Relaxed surfaces of CdZnTe2 (I-42d)

Miller indices refer to the conventional cell with roughly a = 6.3 Å, c = 12.5 Å. A slab's termination, or an adsorbate's site, needn't be the most stable one. Unless it was free, the lattice is the bulk crystal's, which may come from another functional.

A (001) slab (6 Cd, 12 Te and 6 Zn atoms), relaxed in r2SCAN+rVV10 with the first 14 atoms held:
24
Lattice="6.3215 0 0 0 6.3215 0 0 0 33.0926" pbc="T T F"
Te 4.741 1.426 11.868
Te 1.58 4.896 11.868
Zn 0 0 13.428
Cd 3.161 3.161 13.428
Te 1.426 1.58 14.987
Te 4.896 4.741 14.987
Cd 3.161 0 16.546
Zn 0 3.161 16.546
Te 4.741 1.735 18.106
Te 1.58 4.586 18.106
Cd 0 0 19.665
Zn 3.161 3.161 19.665
Te 1.735 1.58 21.224
Te 4.586 4.741 21.224
Cd 0 0 8.575
Te 1.938 1.768 8.674
Te 4.384 4.554 8.674
Zn 3.161 0 10.278
Cd 0 3.161 10.281
Zn 3.161 0 22.807
Cd 0 3.161 22.808
Te 4.514 1.641 24.442
Te 1.807 4.681 24.442
Zn 0 0 24.486
